Relaxed structures from a DFT study of these cases:
- the reaction C3H9Si* + NH3 → C3H11NSi + H* at a full inhibitor layer of (dimethylamino)trimethylsilane (bound by SiMe3(NMe2) + H* → SiC3H9* + C2H7N; 0.7 per nm²) on methylated amorphous SiO2 (a model of SiOCH), with 2.8 Si-CH3 and 1.4 OH per nm²
- NH3 adsorbed on a full inhibitor layer of (dimethylamino)trimethylsilane (bound by SiMe3(NMe2) + H* → SiC3H9* + C2H7N; 0.7 per nm²) on methylated amorphous SiO2 (a model of SiOCH), with 2.8 Si-CH3 and 1.4 OH per nm²

They can include metastable forms and reference structures, such as a clean host or a free molecule. Learned potentials proposed many of the starting structures, and made any amorphous part.

A slab (C7H31NO56Si30), relaxed in r2SCAN+rVV10 with the first 34 atoms held:
125
Lattice="12.0481 0 0 -0.1842 12.0409 0 0 0 30" pbc="T T F"
H 6.495 8.504 6
H 1.397 2.37 6.221
H 5.891 4.253 6.189
H 11.44 11.547 6.235
O 0.269 11.591 6.618
O 0.771 2.226 6.933
O 8.161 3.645 7.092
H 10.633 4.226 7.212
Si 6.606 3.958 7.436
Si 6.571 8.685 7.449
Si 0.771 0.764 7.654
O 7.192 10.182 7.744
H 2.94 4.14 7.884
Si 9.444 3.98 8.027
O 5.941 2.668 8.148
O 7.549 7.546 8.092
O 5.076 8.57 8.086
O 2.237 0.405 8.21
O 6.488 5.182 8.481
O 9.145 0.083 8.704
O 11.695 0.874 8.784
O 9.067 5.368 8.81
O 3.884 10.753 8.875
O 9.703 2.679 8.951
Si 7.654 6.183 8.968
Si 7.948 10.878 9.001
Si 3.326 0.06 9.346
Si 10.2 1.178 9.301
Si 4.285 9.267 9.312
O 8.806 9.659 9.647
O 2.968 8.441 9.835
O 6.863 11.426 10.101
O 5.329 9.28 10.562
O 2.308 11.819 10.685
Si 3.021 4.302 9.33
O 3.025 5.897 9.466
O 4.472 1.164 9.661
Si 5.368 2.513 9.67
O 4.385 3.744 9.993
O 1.805 3.609 10.15
O 7.305 6.462 10.517
Si 2.851 7.024 10.58
O 6.532 2.624 10.814
O 10.33 1.088 10.902
Si 9.201 9.481 11.213
O 1.407 6.783 11.282
O 11.725 3.271 11.529
O 10.677 10.033 11.48
O 4.133 7.035 11.587
Si 1.295 3.32 11.661
O 9.022 7.966 11.717
Si 7.095 11.468 11.715
O 9.04 3.163 11.847
Si 10.466 2.342 11.917
Si 4.971 8.403 11.92
Si 7.587 2.41 12.031
Si 7.677 7.089 11.953
Si 2.003 0.297 12.131
O 7.945 0.846 12.056
O 8.171 10.346 12.097
O 1.961 1.933 12.209
O 0.315 11.834 12.334
O 6.411 7.965 12.516
O 1.683 4.575 12.649
O 5.864 11.278 12.744
Si 1.152 6.126 12.75
Si 11.426 10.613 12.788
O 3.981 9.256 12.868
O 8.005 5.961 13.035
O 0.261 9.362 13.298
O 2.738 11.627 13.261
O 10.754 1.835 13.406
O 11.694 6.129 13.354
O 7.091 2.76 13.534
H 4.701 3.725 13.716
H 9.22 3.893 13.745
O 1.927 7.179 13.731
O 10.394 11.253 13.879
Si 3.356 10.287 13.955
Si 1.131 8.482 14.346
H 3.238 3.595 14.398
Si 5.965 11.261 14.411
Si 10.332 0.718 14.498
H 4.348 2.43 14.62
N 4.226 3.437 14.565
O 9.172 4.279 14.629
Si 8.494 5.769 14.582
H 7.072 9.132 14.692
H 8.278 10.411 14.749
O 8.78 1.012 14.841
O 6.223 0.747 14.922
Si 7.39 1.878 14.917
Si 11.298 6.476 14.937
O 2.262 9.505 14.875
O 4.528 10.73 14.948
O 9.708 6.804 14.962
C 7.27 10.143 15.054
O 0.063 7.849 15.384
H 6.228 5.424 15.452
H 11.443 4.156 15.745
C 7.085 6.043 15.723
H 6.779 7.09 15.664
O 11.257 0.919 15.778
H 0.888 5.067 16.059
C 11.844 5.121 16.054
H 7.218 10.13 16.145
H 1.762 11.637 16.418
C 7.235 2.782 16.501
H 6.308 3.355 16.516
H 8.078 3.433 16.709
H 7.35 5.836 16.761
H 11.193 10.001 16.756
H 2.001 1.3 16.886
H 11.524 5.317 17.08
C 1.601 0.32 17.16
Si 11.794 0.362 17.242
H 7.172 2.025 17.288
H 9.797 10.744 17.54
C 10.89 10.711 17.53
H 2.039 0.039 18.12
H 11.603 2.57 18.33
H 10.111 1.646 18.521
C 11.202 1.573 18.526
H 11.216 10.305 18.491
H 11.513 1.278 19.531

A slab (C7H31NO56Si30), relaxed in r2SCAN+rVV10 with the first 34 atoms held:
125
Lattice="12.0481 0 0 -0.1842 12.0409 0 0 0 30" pbc="T T F"
H 6.495 8.504 6
H 1.397 2.37 6.221
H 5.891 4.253 6.189
H 11.44 11.547 6.235
O 0.269 11.591 6.618
O 0.771 2.226 6.933
O 8.161 3.645 7.092
H 10.633 4.226 7.212
Si 6.606 3.958 7.436
Si 6.571 8.685 7.449
Si 0.771 0.764 7.654
O 7.192 10.182 7.744
H 2.94 4.14 7.884
Si 9.444 3.98 8.027
O 5.941 2.668 8.148
O 7.549 7.546 8.092
O 5.076 8.57 8.086
O 2.237 0.405 8.21
O 6.488 5.182 8.481
O 9.145 0.083 8.704
O 11.695 0.874 8.784
O 9.067 5.368 8.81
O 3.884 10.753 8.875
O 9.703 2.679 8.951
Si 7.654 6.183 8.968
Si 7.948 10.878 9.001
Si 3.326 0.06 9.346
Si 10.2 1.178 9.301
Si 4.285 9.267 9.312
O 8.806 9.659 9.647
O 2.968 8.441 9.835
O 6.863 11.426 10.101
O 5.329 9.28 10.562
O 2.308 11.819 10.685
Si 3.016 4.299 9.331
O 3.013 5.894 9.467
O 4.473 1.164 9.663
Si 5.368 2.515 9.67
O 4.384 3.745 9.99
O 1.803 3.603 10.154
O 7.305 6.464 10.515
Si 2.849 7.023 10.58
O 6.539 2.63 10.81
O 10.325 1.086 10.904
Si 9.199 9.483 11.214
O 1.408 6.79 11.29
O 11.729 3.256 11.544
O 10.675 10.036 11.482
O 4.135 7.031 11.582
Si 1.299 3.316 11.669
O 9.019 7.968 11.72
Si 7.09 11.469 11.715
Si 10.471 2.327 11.935
O 9.045 3.152 11.88
Si 4.97 8.4 11.917
Si 7.58 2.412 12.038
Si 7.675 7.091 11.95
Si 2.005 0.296 12.13
O 7.935 0.847 12.057
O 8.169 10.349 12.098
O 1.972 1.93 12.213
O 0.314 11.84 12.333
O 6.409 7.964 12.516
O 1.681 4.574 12.65
O 5.858 11.277 12.743
Si 1.153 6.122 12.753
Si 11.435 10.61 12.785
O 3.98 9.247 12.869
O 7.997 5.96 13.032
O 0.284 9.36 13.272
O 2.736 11.612 13.254
O 10.773 1.812 13.424
O 11.691 6.134 13.352
O 7.069 2.755 13.54
H 9.216 3.893 13.743
O 1.927 7.169 13.744
O 10.414 11.238 13.895
Si 3.354 10.278 13.954
Si 1.133 8.481 14.34
Si 5.958 11.251 14.409
Si 10.328 0.698 14.513
O 9.169 4.284 14.626
Si 8.495 5.774 14.573
H 7.056 9.114 14.647
O 8.768 0.995 14.813
H 8.267 10.385 14.755
O 6.221 0.728 14.94
Si 7.38 1.858 14.906
Si 11.29 6.497 14.929
O 9.699 6.819 14.947
O 2.264 9.498 14.877
C 7.254 10.113 15.038
O 4.523 10.721 14.95
H 2.209 1.013 15.235
H 6.223 5.471 15.432
O 0.048 7.871 15.372
H 1.535 2.625 15.483
C 7.096 6.053 15.729
H 6.819 7.109 15.707
H 11.413 4.19 15.761
O 11.142 0.869 15.867
C 1.817 1.699 15.989
H 0.862 5.09 16.087
C 11.819 5.154 16.066
H 7.186 10.076 16.128
C 7.267 2.762 16.499
H 6.372 3.382 16.547
H 2.641 1.929 16.671
H 8.139 3.376 16.702
H 0.782 10.602 16.678
H 7.353 5.8 16.757
Si 0.379 0.959 16.913
H 11.485 5.366 17.084
H 7.179 2.006 17.284
H 9.207 0.277 17.372
C 0.577 11.283 17.506
H 9.195 10.724 17.597
H 11.619 3.034 18.006
H 11.788 10.888 18.085
N 8.995 11.593 18.081
H 1.46 11.283 18.151
C 11.892 2.03 18.334
H 8.035 11.528 18.402
H 11.031 1.577 18.83
H 0.644 2.126 19.072

A slab (C7H28O56Si30), relaxed in r2SCAN+rVV10 with the first 34 atoms held:
121
Lattice="12.0481 0 0 -0.1842 12.0409 0 0 0 30" pbc="T T F"
H 6.495 8.504 6
H 1.397 2.37 6.221
H 5.891 4.253 6.189
H 11.44 11.547 6.235
O 0.269 11.591 6.618
O 0.771 2.226 6.933
O 8.161 3.645 7.092
H 10.633 4.226 7.212
Si 6.606 3.958 7.436
Si 6.571 8.685 7.449
Si 0.771 0.764 7.654
O 7.192 10.182 7.744
H 2.94 4.14 7.884
Si 9.444 3.98 8.027
O 5.941 2.668 8.148
O 7.549 7.546 8.092
O 5.076 8.57 8.086
O 2.237 0.405 8.21
O 6.488 5.182 8.481
O 9.145 0.083 8.704
O 11.695 0.874 8.784
O 9.067 5.368 8.81
O 3.884 10.753 8.875
O 9.703 2.679 8.951
Si 7.654 6.183 8.968
Si 7.948 10.878 9.001
Si 3.326 0.06 9.346
Si 10.2 1.178 9.301
Si 4.285 9.267 9.312
O 8.806 9.659 9.647
O 2.968 8.441 9.835
O 6.863 11.426 10.101
O 5.329 9.28 10.562
O 2.308 11.819 10.685
Si 3.017 4.298 9.33
O 3.013 5.893 9.469
O 4.472 1.164 9.661
Si 5.367 2.514 9.67
O 4.386 3.746 9.99
O 1.804 3.598 10.149
O 7.306 6.461 10.517
Si 2.848 7.024 10.579
O 6.533 2.622 10.813
O 10.324 1.088 10.903
Si 9.202 9.481 11.212
O 1.406 6.792 11.288
O 11.725 3.266 11.532
O 10.68 10.026 11.479
O 4.133 7.033 11.584
Si 1.297 3.316 11.664
O 9.019 7.967 11.719
Si 7.094 11.467 11.715
Si 10.465 2.34 11.92
O 9.037 3.16 11.862
Si 4.968 8.401 11.918
Si 7.58 2.411 12.037
Si 7.675 7.091 11.952
Si 2.003 0.295 12.132
O 7.938 0.845 12.064
O 8.174 10.349 12.097
O 1.962 1.929 12.213
O 0.314 11.83 12.333
O 6.408 7.963 12.516
O 1.684 4.575 12.643
O 5.864 11.27 12.745
Si 1.157 6.122 12.751
Si 11.429 10.607 12.785
O 3.977 9.25 12.868
O 8.005 5.966 13.039
O 0.263 9.356 13.299
O 2.735 11.619 13.261
O 10.758 1.829 13.408
O 11.698 6.126 13.36
O 7.08 2.754 13.543
O 1.93 7.172 13.739
H 9.216 3.888 13.754
O 10.393 11.245 13.876
Si 3.355 10.283 13.955
Si 1.134 8.477 14.347
Si 5.966 11.244 14.41
Si 10.336 0.71 14.496
O 9.166 4.281 14.635
Si 8.502 5.775 14.579
H 7.092 9.116 14.647
H 8.28 10.406 14.772
O 6.237 0.722 14.938
O 8.79 1.012 14.851
Si 7.389 1.86 14.913
Si 11.304 6.475 14.94
O 2.263 9.501 14.88
O 4.529 10.718 14.949
O 9.715 6.808 14.965
C 7.269 10.116 15.046
H 6.23 5.476 15.437
O 0.068 7.846 15.391
H 11.435 4.156 15.747
C 7.102 6.061 15.731
H 6.825 7.117 15.702
O 11.267 0.896 15.777
H 0.883 5.059 16.068
C 11.839 5.118 16.061
H 7.193 10.07 16.135
C 7.235 2.769 16.498
H 6.315 3.352 16.534
H 1.703 11.52 16.569
H 8.082 3.419 16.7
H 11.066 9.965 16.705
H 7.358 5.815 16.762
H 1.95 1.184 17.025
H 11.514 5.316 17.085
C 1.514 0.216 17.284
Si 11.707 0.303 17.259
H 7.173 2.015 17.286
H 9.657 10.728 17.444
C 10.748 10.666 17.481
H 1.704 11.975 18.271
H 11.502 2.497 18.374
H 11.021 10.232 18.447
C 11.07 1.506 18.529
H 9.983 1.603 18.462
H 11.315 1.188 19.544

A slab (C4H20O56Si29), relaxed in r2SCAN+rVV10 with the first 34 atoms held:
109
Lattice="12.0481 0 0 -0.1842 12.0409 0 0 0 30" pbc="T T F"
H 6.495 8.504 6
H 1.397 2.37 6.221
H 5.891 4.253 6.189
H 11.44 11.547 6.235
O 0.269 11.591 6.618
O 0.771 2.226 6.933
O 8.161 3.645 7.092
H 10.633 4.226 7.212
Si 6.606 3.958 7.436
Si 6.571 8.685 7.449
Si 0.771 0.764 7.654
O 7.192 10.182 7.744
H 2.94 4.14 7.884
Si 9.444 3.98 8.027
O 5.941 2.668 8.148
O 7.549 7.546 8.092
O 5.076 8.57 8.086
O 2.237 0.405 8.21
O 6.488 5.182 8.481
O 9.145 0.083 8.704
O 11.695 0.874 8.784
O 9.067 5.368 8.81
O 3.884 10.753 8.875
O 9.703 2.679 8.951
Si 7.654 6.183 8.968
Si 7.948 10.878 9.001
Si 3.326 0.06 9.346
Si 10.2 1.178 9.301
Si 4.285 9.267 9.312
O 8.806 9.659 9.647
O 2.968 8.441 9.835
O 6.863 11.426 10.101
O 5.329 9.28 10.562
O 2.308 11.819 10.685
Si 3.013 4.297 9.331
O 3.009 5.892 9.47
O 4.473 1.164 9.663
Si 5.367 2.515 9.669
O 4.382 3.745 9.99
O 1.8 3.596 10.151
O 7.306 6.465 10.516
Si 2.849 7.024 10.581
O 6.538 2.63 10.807
O 10.324 1.085 10.904
Si 9.202 9.483 11.213
O 1.408 6.794 11.293
O 11.729 3.254 11.55
O 10.68 10.031 11.478
O 4.136 7.032 11.582
Si 1.3 3.314 11.668
O 9.019 7.97 11.72
Si 7.091 11.468 11.715
Si 10.468 2.326 11.933
O 9.043 3.152 11.876
Si 4.968 8.402 11.918
Si 7.577 2.414 12.037
Si 7.674 7.093 11.952
Si 2.009 0.295 12.132
O 7.929 0.848 12.063
O 8.18 10.356 12.097
O 1.971 1.928 12.215
O 0.318 11.833 12.336
O 6.409 7.968 12.517
O 1.689 4.574 12.643
O 5.862 11.263 12.743
Si 1.16 6.12 12.755
Si 11.439 10.602 12.781
O 3.973 9.248 12.866
O 8.002 5.964 13.034
O 0.281 9.351 13.279
O 2.736 11.618 13.263
O 10.763 1.801 13.42
O 11.7 6.125 13.36
O 7.065 2.764 13.535
H 9.212 3.891 13.739
O 1.935 7.169 13.744
O 10.422 11.232 13.897
Si 3.355 10.279 13.957
Si 1.136 8.475 14.345
Si 5.963 11.25 14.41
Si 10.306 0.69 14.506
O 9.167 4.279 14.624
Si 8.5 5.772 14.575
H 7.057 9.12 14.714
H 8.276 10.386 14.721
O 8.764 1.016 14.825
O 6.215 0.733 14.922
Si 7.368 1.871 14.906
Si 11.3 6.48 14.94
O 2.259 9.504 14.881
O 4.53 10.711 14.949
O 9.71 6.808 14.954
C 7.272 10.135 15.052
H 6.229 5.466 15.433
O 0.058 7.857 15.38
C 7.099 6.054 15.727
H 6.817 7.108 15.698
H 11.43 4.168 15.776
O 11.118 0.876 15.892
H 11.935 0.391 16.02
H 0.879 5.072 16.076
C 11.836 5.134 16.071
H 7.245 10.147 16.144
C 7.23 2.774 16.495
H 6.316 3.365 16.542
H 8.085 3.413 16.695
H 7.355 5.809 16.758
H 11.517 5.345 17.094
H 7.171 2.015 17.279
